Relaxed point defects in SnIrO4 (Cmmm)

Each is one defect in a periodic cell, named by the atoms that it adds and removes. Nearby atoms may have rearranged, and its site needn't be the most stable one. Unless it was free, the lattice is the bulk crystal's, which may come from another functional.

One O vacancy (Ir12O47Sn12, net moment 0.9 μB), relaxed in r2SCAN:
71
Lattice="-6.5601 -6.5568 0 -6.5696 6.5663 0 0 0 -9.5884" pbc="T T T"
Ir -9.907 0.007 -8.075
O -6.518 -5.276 -8.048
Ir -6.561 -3.294 -7.997
O -9.866 -1.999 -8.019
O -3.296 -1.981 -7.987
O -6.588 -1.292 -7.993
Ir -3.28 0.002 -8.015
O -6.593 1.302 -7.993
O -9.868 2.012 -8.018
O -3.296 1.985 -7.987
Ir -6.566 3.305 -7.998
O -6.524 5.286 -8.048
O -7.777 -3.306 -6.396
O -5.363 -3.284 -6.393
Sn -3.288 -3.288 -6.399
O -11.077 0.008 -6.412
O -8.677 0.003 -6.407
Sn -6.591 0.005 -6.392
O -4.509 0.005 -6.385
O -2.08 0 -6.411
Sn -0.02 0 -6.426
O -7.783 3.322 -6.396
O -5.367 3.29 -6.392
Sn -3.293 3.292 -6.399
O -6.569 -5.274 -4.794
Ir -6.575 -3.291 -4.794
O -9.861 -1.974 -4.794
O -3.294 -1.988 -4.794
O -6.593 -1.294 -4.794
Ir -9.881 0.007 -4.794
Ir -3.293 0.002 -4.794
O -6.597 1.307 -4.794
O -9.861 1.987 -4.794
O -3.293 1.992 -4.794
Ir -6.58 3.301 -4.794
O -6.576 5.283 -4.794
O -7.777 -3.306 -3.192
O -5.363 -3.284 -3.196
Sn -3.288 -3.288 -3.19
O -11.077 0.008 -3.176
O -8.677 0.003 -3.181
Sn -6.591 0.005 -3.196
O -4.509 0.005 -3.203
O -2.08 0 -3.178
Sn -0.02 0 -3.162
O -7.783 3.322 -3.192
O -5.367 3.29 -3.196
Sn -3.293 3.292 -3.19
Ir -6.561 -3.294 -1.591
O -9.866 -1.999 -1.57
O -3.296 -1.981 -1.601
O -6.588 -1.292 -1.595
Ir -3.28 0.002 -1.573
O -6.593 1.302 -1.596
O -9.868 2.012 -1.57
O -3.296 1.985 -1.601
Ir -6.566 3.305 -1.591
O -6.518 -5.276 -1.541
Ir -9.907 0.007 -1.514
O -6.524 5.286 -1.541
O -7.764 -3.277 0
O -5.35 -3.286 0
Sn -3.271 -3.248 0
Sn -12.388 0.011 0
O -8.667 0.005 0
Sn -6.566 0.005 0
O -4.5 0.003 0
O -2.101 0.001 0
O -7.769 3.287 0
O -5.355 3.295 0
Sn -3.275 3.252 0
